Relaxed structures from a DFT study of Al on S's site in free-standing monolayer 1T-SnS2

They can include metastable forms and reference structures, such as a clean host or a free molecule. Learned potentials proposed many of the starting structures, and made any amorphous part.

A slab (AlS71Sn36, charge -2, net moment 1 μB), relaxed in r2SCAN+rVV10:
108
Lattice="21.931 0 0 -10.9655 18.9928 0 0 0 19" pbc="T T F"
S 1.944 0.989 7.876
S 19.986 0.988 7.872
S 5.511 1.056 7.939
S 9.144 1.058 7.894
S 12.785 1.059 7.892
S 16.418 1.057 7.935
S 10.964 4.227 7.919
S 0.001 4.352 7.874
S -1.844 7.409 7.933
S 1.843 7.409 7.934
S 5.475 7.369 7.95
S 9.133 7.383 7.934
S 12.797 7.383 7.934
S 16.455 7.37 7.949
S 7.316 10.548 7.914
S 14.614 10.549 7.915
S -3.662 10.556 7.888
S 0 10.561 7.87
S 3.661 10.555 7.887
S 10.965 10.558 7.933
S -5.483 13.71 7.89
S -1.83 13.717 7.857
S 1.829 13.716 7.855
S 5.482 13.71 7.888
S 9.147 13.733 7.949
S -7.297 16.858 7.938
S -3.647 16.878 7.876
S -0.001 16.886 7.859
S 3.646 16.878 7.873
S 7.296 16.857 7.934
S 3.643 4.213 8.025
S 7.292 4.221 7.953
S 14.637 4.221 7.951
S 18.286 4.214 8.022
S 12.783 13.733 7.95
S 10.965 16.897 8.024
Sn 10.965 0 9.342
Sn -3.655 12.662 9.338
Sn 0 12.661 9.316
Sn 3.654 12.662 9.336
Sn -1.828 15.827 9.32
Sn 1.827 15.827 9.318
Sn -0.001 0.026 9.409
Sn 3.652 0.002 9.426
Sn 18.278 0.002 9.421
Sn -1.807 3.152 9.406
Sn 1.805 3.152 9.411
Sn 9.139 3.159 9.383
Sn 12.791 3.159 9.381
Sn 0 6.327 9.421
Sn 7.298 6.324 9.415
Sn 10.965 6.331 9.395
Sn 14.632 6.324 9.414
Sn -5.479 9.501 9.377
Sn -1.826 9.501 9.361
Sn 1.825 9.501 9.361
Sn 5.478 9.501 9.376
Sn 9.138 9.496 9.392
Sn 12.792 9.496 9.392
Sn -7.305 12.664 9.378
Sn 7.304 12.664 9.377
Sn 10.965 12.677 9.413
Sn -5.478 15.827 9.366
Sn 5.477 15.827 9.363
Sn -3.653 18.988 9.368
Sn 3.651 18.989 9.365
Sn 5.483 3.135 9.463
Sn 16.447 3.135 9.46
Sn -3.63 6.346 9.458
Sn 3.629 6.346 9.46
Sn -9.112 15.843 9.461
Sn 9.111 15.843 9.459
S 10.965 2.1 10.834
S -0.001 8.509 10.835
S -5.473 11.612 10.829
S -1.826 11.632 10.802
S 1.826 11.632 10.801
S 5.472 11.612 10.828
S -3.632 14.759 10.805
S 0 14.771 10.782
S 3.632 14.76 10.802
S -5.425 17.903 10.841
S -1.806 17.923 10.807
S 1.806 17.923 10.805
S 5.424 17.903 10.837
S 18.107 2.026 10.949
S 7.378 2.105 10.867
S 14.553 2.104 10.864
S 5.501 5.288 10.9
S 9.15 5.277 10.859
S 12.78 5.277 10.858
S 16.429 5.287 10.898
S -1.839 5.463 10.948
S 10.965 8.442 10.858
S -3.684 8.503 10.86
S 3.683 8.504 10.861
S 7.316 8.453 10.856
S 14.614 8.453 10.856
S 9.131 11.596 10.855
S 12.799 11.596 10.856
S -7.272 14.716 10.864
S 7.27 14.716 10.861
S 10.964 14.75 10.898
S 3.823 2.026 10.953
S 1.838 5.464 10.95
S -8.982 17.835 10.952
S 8.978 17.834 10.95
Al -0.003 2.111 11.145

A slab (AlS71Sn36, charge -2, net moment 1 μB), relaxed in r2SCAN+rVV10:
108
Lattice="21.931 0 0 -10.9655 18.9928 0 0 0 19" pbc="T T F"
S 1.944 0.986 7.87
S 5.511 1.05 7.922
S 19.986 0.987 7.878
S 9.146 1.052 7.873
S 12.79 1.055 7.881
S 16.423 1.055 7.939
S 7.294 4.218 7.917
S 10.972 4.226 7.892
S 14.646 4.222 7.945
S -0.002 4.352 7.87
S -1.845 7.411 7.937
S 1.838 7.411 7.918
S 5.473 7.372 7.916
S 9.139 7.387 7.902
S 12.807 7.387 7.922
S -3.661 10.558 7.901
S -0.005 10.564 7.872
S 3.658 10.56 7.871
S 7.319 10.555 7.893
S 10.973 10.565 7.925
S 14.621 10.553 7.924
S -5.481 13.71 7.905
S -1.832 13.715 7.867
S 1.826 13.717 7.856
S 5.482 13.714 7.883
S -7.297 16.854 7.943
S -3.648 16.872 7.877
S -0.001 16.88 7.857
S 3.646 16.876 7.874
S 7.299 16.859 7.941
S 3.64 4.21 8.001
S 18.29 4.214 8.029
S 16.462 7.373 7.955
S 9.152 13.739 7.95
S 12.788 13.737 7.962
S 10.967 16.896 8.033
Sn 10.966 0 9.331
Sn 9.141 3.16 9.35
Sn 5.48 9.501 9.349
Sn 0 12.661 9.323
Sn 3.656 12.662 9.33
Sn -1.828 15.828 9.325
Sn 1.828 15.827 9.32
Sn 0.001 0.028 9.409
Sn 3.653 0.003 9.42
Sn 18.28 0.002 9.431
Sn 5.485 3.136 9.434
Sn -1.803 3.153 9.413
Sn 1.808 3.153 9.402
Sn 12.793 3.16 9.364
Sn 0.001 6.327 9.416
Sn 3.631 6.347 9.432
Sn 7.3 6.325 9.376
Sn 10.968 6.332 9.367
Sn 14.635 6.324 9.41
Sn -5.477 9.501 9.388
Sn -1.824 9.501 9.369
Sn 1.826 9.5 9.351
Sn 9.14 9.498 9.368
Sn 12.795 9.498 9.388
Sn -7.303 12.665 9.393
Sn -3.655 12.662 9.354
Sn 7.305 12.665 9.367
Sn 10.967 12.678 9.416
Sn -5.477 15.828 9.376
Sn 5.478 15.827 9.365
Sn -3.652 18.989 9.355
Sn 3.653 18.988 9.363
Sn 16.449 3.135 9.463
Sn -3.627 6.347 9.466
Sn -9.11 15.844 9.473
Sn 9.111 15.844 9.468
S 7.382 2.112 10.84
S 10.963 2.105 10.812
S 9.15 5.278 10.823
S 12.776 5.277 10.841
S 7.318 8.449 10.824
S 10.962 8.438 10.839
S 0.006 8.508 10.832
S 3.69 8.501 10.837
S -5.473 11.611 10.845
S -1.823 11.631 10.813
S 1.831 11.628 10.798
S 5.475 11.606 10.813
S 9.13 11.59 10.845
S -3.63 14.763 10.816
S 0.002 14.772 10.787
S 3.633 14.757 10.802
S -5.421 17.91 10.838
S -1.805 17.929 10.801
S 1.804 17.926 10.802
S 5.422 17.903 10.841
S 3.83 2.034 10.937
S 14.549 2.107 10.858
S 5.508 5.29 10.865
S 16.427 5.287 10.901
S 1.847 5.465 10.934
S 14.611 8.45 10.858
S -3.682 8.502 10.871
S 12.796 11.593 10.861
S -7.27 14.718 10.877
S 7.27 14.712 10.862
S 10.964 14.749 10.907
S 18.106 2.026 10.957
S -1.834 5.464 10.953
S -8.977 17.84 10.957
S 8.979 17.834 10.96
Al 0.009 2.112 11.143

A slab (AlS71Sn36, charge -2, net moment 1 μB), relaxed in HSE06:
108
Lattice="21.9573 0 0 -10.9787 19.0156 0 0 0 19" pbc="T T F"
S 1.956 0.984 7.887
S 20.001 0.984 7.889
S 9.156 1.061 7.904
S 12.802 1.061 7.905
S 10.978 4.232 7.934
S -0.001 4.373 7.891
S -3.666 10.568 7.904
S 0.001 10.575 7.888
S 3.666 10.568 7.908
S 7.323 10.561 7.935
S 14.633 10.561 7.932
S -5.489 13.725 7.903
S -1.831 13.732 7.865
S 1.833 13.732 7.867
S 5.489 13.725 7.906
S -3.65 16.898 7.885
S 0 16.906 7.866
S 3.65 16.897 7.887
S 5.523 1.059 7.957
S 16.434 1.058 7.957
S 7.298 4.225 7.976
S 14.658 4.224 7.974
S -1.848 7.424 7.957
S 1.848 7.424 7.959
S 5.478 7.378 7.977
S 9.141 7.391 7.953
S 12.814 7.391 7.951
S 16.479 7.378 7.973
S 10.978 10.572 7.951
S 9.157 13.752 7.974
S 12.799 13.751 7.972
S -7.303 16.873 7.955
S 7.302 16.873 7.957
S 10.978 16.913 8.048
S 3.648 4.22 8.053
S 18.309 4.219 8.052
Sn 10.979 0 9.335
Sn -3.659 12.677 9.334
Sn 0 12.678 9.313
Sn 3.659 12.678 9.338
Sn -1.829 15.846 9.311
Sn 1.829 15.846 9.313
Sn 0.001 0.026 9.397
Sn 3.661 -0.001 9.432
Sn 18.297 0 9.433
Sn -1.807 3.158 9.408
Sn 1.806 3.158 9.405
Sn 9.151 3.163 9.382
Sn 12.806 3.162 9.382
Sn 0 6.34 9.434
Sn 7.306 6.331 9.423
Sn 10.978 6.339 9.394
Sn 14.651 6.331 9.42
Sn -5.485 9.513 9.38
Sn -1.828 9.516 9.366
Sn 1.827 9.516 9.368
Sn 5.484 9.513 9.384
Sn 9.149 9.508 9.395
Sn 12.808 9.508 9.393
Sn -7.312 12.679 9.38
Sn 7.312 12.679 9.383
Sn 10.978 12.693 9.42
Sn -5.482 15.845 9.363
Sn 5.481 15.845 9.367
Sn -3.654 19.01 9.364
Sn 3.654 19.01 9.366
Sn 5.491 3.134 9.476
Sn 16.465 3.134 9.474
Sn -3.631 6.359 9.474
Sn 3.63 6.359 9.477
Sn -9.117 15.861 9.472
Sn 9.116 15.862 9.473
S 10.979 2.101 10.815
S 9.164 5.282 10.845
S 12.794 5.282 10.844
S -0.001 8.531 10.828
S 7.327 8.464 10.847
S 10.979 8.451 10.844
S 14.631 8.464 10.843
S -5.48 11.627 10.814
S 5.479 11.627 10.818
S 9.142 11.608 10.845
S 12.816 11.608 10.843
S -1.828 11.651 10.786
S 1.827 11.651 10.788
S -3.633 14.777 10.784
S -0.001 14.791 10.76
S 3.632 14.778 10.787
S -5.421 17.919 10.824
S -1.806 17.942 10.785
S 1.805 17.943 10.786
S 5.421 17.92 10.826
S 3.838 2.019 10.948
S 18.119 2.022 10.948
S 7.396 2.101 10.854
S 14.561 2.101 10.854
S 5.511 5.294 10.894
S 16.446 5.295 10.892
S -1.841 5.483 10.948
S 1.839 5.483 10.949
S -3.689 8.524 10.853
S 3.687 8.524 10.857
S -7.271 14.73 10.852
S 7.271 14.73 10.855
S 10.979 14.766 10.891
S -8.981 17.851 10.944
S 8.981 17.851 10.946
Al 0.001 2.105 11.135

A slab (AlS71Sn36, net moment 1 μB), relaxed in r2SCAN+rVV10:
108
Lattice="21.931 0 0 -10.9655 18.9928 0 0 0 19" pbc="T T F"
S 1.839 0.972 7.377
S 3.769 4.353 7.584
S 5.437 1.107 7.739
S -7.32 16.801 7.691
S 9.136 1.073 7.849
S 19.967 1.089 7.83
S 7.407 4.278 7.754
S -5.477 13.694 7.816
S 12.776 13.669 7.814
S 10.919 16.822 7.766
S -3.664 16.896 7.802
S 12.797 1.064 7.929
S 0.186 4.212 7.888
S 11.016 4.222 7.896
S -1.81 7.347 7.933
S 16.49 7.335 7.946
S 1.807 7.391 7.909
S 5.485 7.415 7.86
S 9.169 7.403 7.869
S 12.829 7.364 7.912
S -3.643 10.529 7.875
S 7.305 10.55 7.902
S 10.969 10.531 7.881
S 14.634 10.514 7.87
S 0.003 10.558 7.886
S 3.645 10.558 7.909
S -1.831 13.727 7.858
S 1.823 13.73 7.898
S 5.466 13.716 7.912
S 9.117 13.701 7.881
S -0.005 16.901 7.881
S 3.641 16.896 7.923
S 7.277 16.882 7.908
S 16.442 1.069 7.974
S 14.698 4.202 7.978
S 18.446 4.153 8.107
Al 2.068 3.028 8.29
Sn -7.427 18.956 9.027
Sn 5.533 3.254 9.063
Sn 10.919 18.974 9.091
Sn -5.509 15.836 9.239
Sn 12.771 15.798 9.224
Sn 7.276 0.011 9.263
Sn 9.155 3.175 9.31
Sn 3.64 6.341 9.294
Sn 7.329 6.363 9.289
Sn 14.624 12.648 9.294
Sn -3.662 12.665 9.311
Sn -0.011 12.673 9.345
Sn 10.96 12.651 9.327
Sn -1.846 15.842 9.312
Sn 9.114 15.823 9.336
Sn 10.954 0.008 9.356
Sn 14.624 0.004 9.418
Sn 18.282 0.004 9.408
Sn 12.826 3.163 9.401
Sn 0.006 6.314 9.405
Sn 10.989 6.331 9.357
Sn 14.656 6.314 9.414
Sn -5.464 9.479 9.355
Sn -1.819 9.494 9.357
Sn 1.819 9.513 9.381
Sn 5.477 9.506 9.364
Sn 9.146 9.5 9.357
Sn 12.807 9.485 9.353
Sn 3.646 12.672 9.375
Sn 7.302 12.661 9.37
Sn 1.817 15.837 9.369
Sn 5.473 15.831 9.383
Sn 16.526 3.147 9.489
Sn -3.61 6.299 9.456
Sn -1.608 3.053 9.598
S 3.085 2.288 10.275
S -9.09 17.938 10.622
S -5.605 18.03 10.627
S 7.178 2.153 10.681
S 5.442 5.201 10.682
S -7.327 14.793 10.712
S -3.703 14.817 10.75
S 10.914 2.115 10.823
S 9.104 5.27 10.781
S 3.668 8.41 10.816
S 7.308 8.415 10.81
S 10.968 8.437 10.823
S -3.649 8.47 10.846
S 0 8.485 10.832
S 14.629 8.452 10.839
S -5.485 11.626 10.785
S -1.847 11.638 10.801
S 1.819 11.627 10.834
S 5.476 11.598 10.841
S 9.147 11.599 10.822
S 12.802 11.613 10.788
S -0.035 14.791 10.806
S 3.638 14.772 10.843
S 7.318 14.759 10.834
S 10.984 14.778 10.759
S 1.79 17.94 10.845
S 9.171 17.919 10.786
S -1.891 17.964 10.773
S 14.605 2.107 10.899
S 12.785 5.277 10.858
S 16.465 5.28 10.924
S 5.479 17.913 10.867
S 18.268 2.031 10.971
S -1.759 5.396 10.967
S 1.804 5.412 10.957
Sn 0.943 3.069 11.623

A slab (AlS71Sn36, net moment 1 μB), relaxed in HSE06:
108
Lattice="21.9573 0 0 -10.9787 19.0156 0 0 0 19" pbc="T T F"
S 1.861 0.975 7.379
S 3.779 4.358 7.58
S 5.444 1.106 7.749
S 7.43 4.285 7.737
S -7.324 16.82 7.698
S 5.496 7.419 7.844
S -5.48 13.712 7.822
S 12.799 13.685 7.814
S 10.935 16.835 7.77
S -3.667 16.919 7.813
S 9.146 1.071 7.854
S 12.813 1.064 7.938
S 19.986 1.09 7.857
S 0.19 4.219 7.89
S 11.037 4.224 7.895
S -1.814 7.356 7.939
S 1.813 7.395 7.905
S 9.189 7.411 7.854
S 12.853 7.371 7.91
S -3.645 10.543 7.881
S 10.989 10.545 7.869
S 14.659 10.527 7.871
S 0.001 10.572 7.883
S 3.647 10.569 7.894
S 7.317 10.561 7.883
S -1.834 13.746 7.862
S 1.821 13.747 7.893
S 5.471 13.733 7.9
S 9.129 13.716 7.872
S -0.007 16.922 7.888
S 3.642 16.918 7.925
S 7.283 16.901 7.91
S 16.458 1.07 7.989
S 14.722 4.204 7.993
S 16.517 7.34 7.96
S 18.474 4.154 8.145
Al 2.072 3.037 8.294
Sn 5.558 3.265 9.023
Sn -7.443 18.978 9.017
Sn 10.93 18.983 9.085
Sn 12.791 15.813 9.215
Sn -5.514 15.855 9.233
Sn 7.287 0.011 9.259
Sn 10.969 0.006 9.348
Sn 9.172 3.178 9.292
Sn 3.649 6.349 9.271
Sn 11.007 6.339 9.335
Sn 7.344 6.375 9.259
Sn -5.467 9.491 9.347
Sn -1.818 9.505 9.346
Sn 5.485 9.517 9.329
Sn 9.161 9.511 9.324
Sn 12.826 9.495 9.333
Sn -7.312 12.662 9.281
Sn -3.664 12.68 9.302
Sn -0.009 12.687 9.328
Sn 3.65 12.685 9.346
Sn 7.31 12.673 9.338
Sn 10.975 12.664 9.303
Sn 9.121 15.836 9.321
Sn -1.847 15.86 9.305
Sn 14.641 0.001 9.412
Sn 18.301 -0.001 9.409
Sn 12.844 3.166 9.393
Sn 0.006 6.315 9.388
Sn 14.679 6.321 9.408
Sn 1.822 9.524 9.356
Sn 5.477 15.846 9.363
Sn 1.82 15.854 9.354
Sn 16.545 3.146 9.499
Sn -3.609 6.311 9.466
Sn -1.616 3.056 9.63
S 3.082 2.29 10.267
S 7.189 2.164 10.645
S 5.454 5.205 10.635
S -9.09 17.945 10.602
S -5.609 18.054 10.602
S 9.116 5.281 10.739
S -7.332 14.803 10.687
S -3.704 14.835 10.727
S 10.996 14.787 10.726
S 10.926 2.119 10.797
S 12.797 5.285 10.829
S 3.68 8.421 10.772
S 7.32 8.426 10.761
S 10.98 8.447 10.781
S -3.653 8.493 10.826
S 0.01 8.5 10.797
S 14.645 8.464 10.811
S -5.492 11.641 10.758
S 1.827 11.639 10.795
S 5.486 11.607 10.792
S 9.157 11.609 10.775
S 12.817 11.625 10.753
S -1.843 11.653 10.773
S -0.032 14.806 10.778
S 3.644 14.782 10.806
S 7.322 14.763 10.796
S 5.478 17.922 10.842
S 9.174 17.921 10.765
S -1.891 17.986 10.752
S 1.791 17.957 10.821
S 14.612 2.104 10.882
S 16.482 5.288 10.911
S 1.815 5.43 10.927
S 18.265 2.016 10.97
S -1.757 5.438 10.962
Sn 0.965 3.092 11.621

A slab (AlS71Sn36, charge +2, net moment 1 μB), relaxed in HSE06:
108
Lattice="21.9573 0 0 -10.9787 19.0156 0 0 0 19" pbc="T T F"
S 19.826 0.772 7.602
S 0.166 4.229 7.709
S 1.93 1.05 7.805
S 3.943 4.368 7.752
S 5.566 1.048 7.968
S 7.429 4.249 8.041
S 5.55 7.453 8.046
S 10.987 16.817 7.979
S -7.299 16.855 8.005
S 9.191 1.055 8.106
S 1.807 7.384 8.065
S 9.194 7.409 8.132
S 3.657 10.551 8.127
S 7.335 10.571 8.128
S 10.994 10.552 8.149
S -5.478 13.691 8.114
S -1.828 13.697 8.141
S 1.822 13.708 8.149
S 5.47 13.706 8.142
S 9.142 13.705 8.1
S 12.815 13.691 8.091
S 7.254 16.834 8.084
S -3.634 16.872 8.074
S 0.007 16.889 8.143
S 12.814 1.063 8.212
S 11.026 4.235 8.177
S 12.837 7.384 8.22
S -3.657 10.509 8.202
S -0.026 10.523 8.162
S 14.644 10.533 8.178
S 3.636 16.903 8.172
S 16.392 1.135 8.278
S 14.667 4.224 8.321
S -1.894 7.299 8.274
S 16.481 7.356 8.308
S 18.368 4.163 8.648
Sn -1.22 2.586 8.849
Sn 2.169 3.259 8.921
Sn 11.028 18.862 9.341
Sn 5.606 3.163 9.403
Sn 3.724 6.388 9.417
Sn -7.257 18.993 9.372
Sn 7.352 6.355 9.53
Sn -9.121 15.808 9.487
Sn -5.47 15.831 9.514
Sn 9.119 15.805 9.512
Sn 7.261 18.942 9.485
Sn -3.628 18.995 9.5
Sn 9.172 3.165 9.571
Sn 0.024 6.348 9.562
Sn 10.974 6.349 9.64
Sn 1.841 9.513 9.573
Sn 5.51 9.52 9.567
Sn 9.155 9.516 9.597
Sn 12.796 9.518 9.643
Sn -7.318 12.677 9.581
Sn -3.656 12.673 9.602
Sn 0 12.669 9.604
Sn 3.652 12.658 9.599
Sn 7.314 12.664 9.587
Sn 10.976 12.673 9.573
Sn -1.826 15.828 9.571
Sn 1.811 15.819 9.606
Sn 5.453 15.802 9.598
Sn -0.012 18.995 9.606
Sn 12.753 3.161 9.693
Sn 14.595 6.356 9.747
Sn -1.82 9.526 9.67
Sn 16.441 9.543 9.678
Sn 3.604 18.97 9.681
Sn 16.296 3.121 9.891
Sn -3.72 6.46 9.871
S 3.589 2.168 10.703
Al 19.291 3.617 10.728
S 1.805 5.033 10.724
S 5.45 5.245 10.883
S -9.113 18.012 10.859
S -5.51 17.989 10.917
S 9.149 18.023 10.888
S 7.282 2.106 10.957
S 9.111 5.275 11.033
S 3.654 8.378 10.979
S 7.308 8.433 11.018
S 1.829 11.589 11.049
S 5.485 11.598 11.044
S 9.15 11.635 11.039
S -7.321 14.828 10.983
S -3.673 14.804 11.018
S 7.332 14.792 11.023
S 10.98 14.846 10.967
S -1.862 17.948 11.017
S 5.508 17.928 11.045
S 10.91 2.091 11.085
S 12.759 5.283 11.149
S 0.047 8.399 11.05
S 10.959 8.465 11.08
S 14.62 8.488 11.143
S -1.819 11.63 11.082
S -5.5 11.667 11.076
S 12.803 11.659 11.051
S -0.015 14.774 11.051
S 3.646 14.763 11.061
S 1.787 17.915 11.093
S 14.483 2.055 11.223
S -3.669 8.563 11.199
S 16.433 5.295 11.274
S 18.047 1.949 11.398
S -1.79 5.506 11.396

A slab (AlS71Sn36, charge +2, net moment 1 μB), relaxed in HSE06:
108
Lattice="21.9573 0 0 -10.9787 19.0156 0 0 0 19" pbc="T T F"
S 1.855 1.042 7.673
S 3.802 4.312 7.697
S 10.976 16.737 7.696
S 5.542 1.062 7.756
S 7.38 4.247 7.825
S 12.734 7.438 7.816
S 12.821 13.671 7.824
S -7.297 16.856 7.756
S -3.625 16.883 7.824
S 9.194 1.059 7.855
S 11.017 4.235 7.899
S 5.491 7.424 7.877
S 9.142 7.407 7.871
S 14.649 10.527 7.899
S 3.648 10.558 7.929
S 7.307 10.571 7.897
S 10.966 10.564 7.871
S -5.468 13.694 7.854
S -1.811 13.708 7.898
S 1.839 13.729 7.922
S 5.49 13.747 7.929
S 9.125 13.718 7.877
S 0.032 16.9 7.898
S 12.856 1.067 7.953
S 14.718 4.237 8.038
S 16.499 7.321 8.038
S 1.783 7.362 7.967
S -3.645 10.518 7.953
S -0.01 10.536 7.956
S 3.679 16.927 7.955
S 7.325 16.96 7.967
S 16.514 1.108 8.102
S 20.139 1.129 8.063
S -0.057 4.18 8.063
S -1.85 7.33 8.102
S 18.482 4.12 8.616
Sn 2.06 3.234 9.002
Sn 11.038 18.784 9.002
Sn -7.272 18.989 9.146
Sn 5.562 3.165 9.222
Sn 14.466 6.438 9.23
Sn -9.108 15.787 9.221
Sn 9.152 3.161 9.313
Sn 10.929 6.348 9.341
Sn 3.692 6.378 9.332
Sn 7.321 6.35 9.315
Sn 9.132 9.518 9.338
Sn 12.776 9.547 9.341
Sn -7.31 12.679 9.312
Sn -3.647 12.68 9.349
Sn 10.97 12.67 9.314
Sn -5.461 15.833 9.257
Sn -1.814 15.838 9.323
Sn 9.131 15.799 9.332
Sn -3.634 18.999 9.258
Sn 0.004 19.004 9.35
Sn 12.757 3.159 9.409
Sn 1.837 9.513 9.4
Sn 5.493 9.52 9.364
Sn -5.506 9.558 9.409
Sn 0.011 12.68 9.377
Sn 3.659 12.678 9.38
Sn 7.31 12.668 9.363
Sn 1.833 15.835 9.377
Sn 5.489 15.838 9.399
Sn 0.032 6.315 9.523
Sn -1.808 9.532 9.455
Sn 3.65 18.985 9.455
Sn 7.356 19.001 9.522
Sn 16.333 3.117 9.614
Sn -3.681 6.482 9.614
Sn -0.89 2.627 9.95
S 3.622 2.097 10.596
S -9.154 18 10.595
S 7.293 2.096 10.724
S 5.496 5.238 10.727
S -7.317 14.821 10.723
S 11.02 14.806 10.727
S -5.51 17.971 10.674
S 10.922 2.112 10.816
S 1.915 5.144 10.762
S 9.137 5.272 10.78
S 12.827 5.328 10.798
S 3.677 8.432 10.826
S 7.324 8.439 10.793
S 14.608 8.413 10.798
S 10.974 8.455 10.781
S 1.834 11.625 10.838
S 5.495 11.618 10.825
S 9.162 11.624 10.792
S 12.812 11.636 10.78
S -5.517 11.671 10.815
S -1.832 11.653 10.848
S -3.671 14.809 10.764
S -0.01 14.796 10.813
S 3.658 14.785 10.838
S 7.345 14.785 10.825
S 1.801 17.946 10.848
S -1.851 17.96 10.764
S 9.311 17.954 10.762
S 14.493 2.099 10.949
Al 18.764 3.957 10.937
S 0.034 8.465 10.902
S -3.72 8.585 10.949
S 5.495 17.923 10.901
S 16.751 5.119 11.246
S 18.001 1.895 11.327
S -1.789 5.649 11.327

A slab (AlS71Sn36, charge +1), relaxed in HSE06:
108
Lattice="21.9573 0 0 -10.9787 19.0156 0 0 0 19" pbc="T T F"
S 19.421 0.939 7.177
S 10.97 16.359 7.619
Sn 10.314 18.656 7.746
S 1.225 1.006 8.045
S 16.18 1.108 8.095
S 7.235 16.78 8.057
S 9.113 13.504 8.199
S 18.405 4.219 8.342
S 12.871 13.698 8.332
S 3.567 16.863 8.32
S 12.688 1.051 8.398
S 14.606 4.26 8.361
S 16.503 7.388 8.447
S 10.996 10.496 8.407
S 5.453 13.655 8.383
S 10.935 4.224 8.51
S 0.249 4.441 8.5
S -1.785 7.435 8.514
S 12.806 7.383 8.459
S 7.299 10.486 8.497
S -3.641 10.577 8.517
S 14.668 10.552 8.46
S -1.839 13.738 8.542
S 1.806 13.698 8.495
S -5.476 13.765 8.515
S -0.06 16.895 8.503
S 9.074 1.061 8.583
S 9.131 7.361 8.554
S 3.677 10.539 8.576
S 0.026 10.557 8.569
S -3.69 16.948 8.617
S -7.272 17.092 8.62
S 7.271 4.202 8.703
S 1.926 7.434 8.66
S 5.492 7.353 8.668
S 5.385 1.054 8.815
S 3.669 4.17 8.846
Sn 18.154 0.078 9.222
Sn 9.113 15.715 9.331
Sn -1.669 3.122 9.724
Sn 16.469 3.166 9.697
Sn 11 12.644 9.738
Sn -9.099 15.849 9.67
Sn 5.449 15.82 9.706
Sn 3.614 19.009 9.741
Sn 7.311 12.648 9.839
Sn 12.815 3.159 9.87
Sn -3.611 6.289 9.877
Sn 14.666 6.326 9.874
Sn -5.463 9.477 9.929
Sn 9.173 9.503 9.941
Sn 12.834 9.489 9.893
Sn -7.297 12.655 9.903
Sn 3.658 12.671 9.947
Sn 1.817 15.834 9.887
Sn 11.006 6.336 9.962
Sn 0.014 6.374 10.007
Sn -1.824 9.503 9.993
Sn 5.508 9.512 10.048
Sn -3.649 12.66 9.982
Sn 0 12.667 9.99
Sn -5.478 15.82 10.019
Sn -1.826 15.832 10.008
Sn -0.002 19.013 9.95
Sn 7.368 0.006 10.125
Sn 9.176 3.174 10.053
Sn 7.351 6.353 10.107
Sn 1.849 9.523 10.067
Al 0.407 0.978 10.169
Sn 3.692 6.382 10.19
S 9.545 18.371 10.176
Sn 5.532 3.207 10.298
Sn 1.816 3.336 10.322
Sn 3.867 0.029 10.496
S 18.212 1.898 10.952
S 10.915 15.031 10.978
S 5.641 17.977 10.978
S 7.446 14.911 11.075
S 14.673 2.083 11.21
S -9.335 18.319 11.198
S -1.815 5.151 11.328
S 16.501 5.202 11.263
S 12.862 5.264 11.348
S 9.21 11.719 11.287
S 12.774 11.681 11.296
S -7.435 14.835 11.329
S 3.719 14.83 11.304
S 1.902 17.953 11.313
S 11.045 2.101 11.408
S -3.663 8.396 11.386
S 14.649 8.439 11.353
S 11.022 8.485 11.383
S -5.512 11.616 11.392
S -1.833 11.615 11.445
S 5.55 11.702 11.403
S 0.033 14.792 11.418
S 9.224 5.301 11.492
S -0.018 8.455 11.481
S 7.39 8.522 11.486
S 1.851 11.659 11.46
S -3.664 14.756 11.456
S -1.763 17.934 11.483
S 7.434 2.096 11.596
S 3.705 8.532 11.568
S 1.826 5.414 11.669
S 5.557 5.369 11.652
S -5.366 17.825 11.675
S 3.857 2.129 11.823
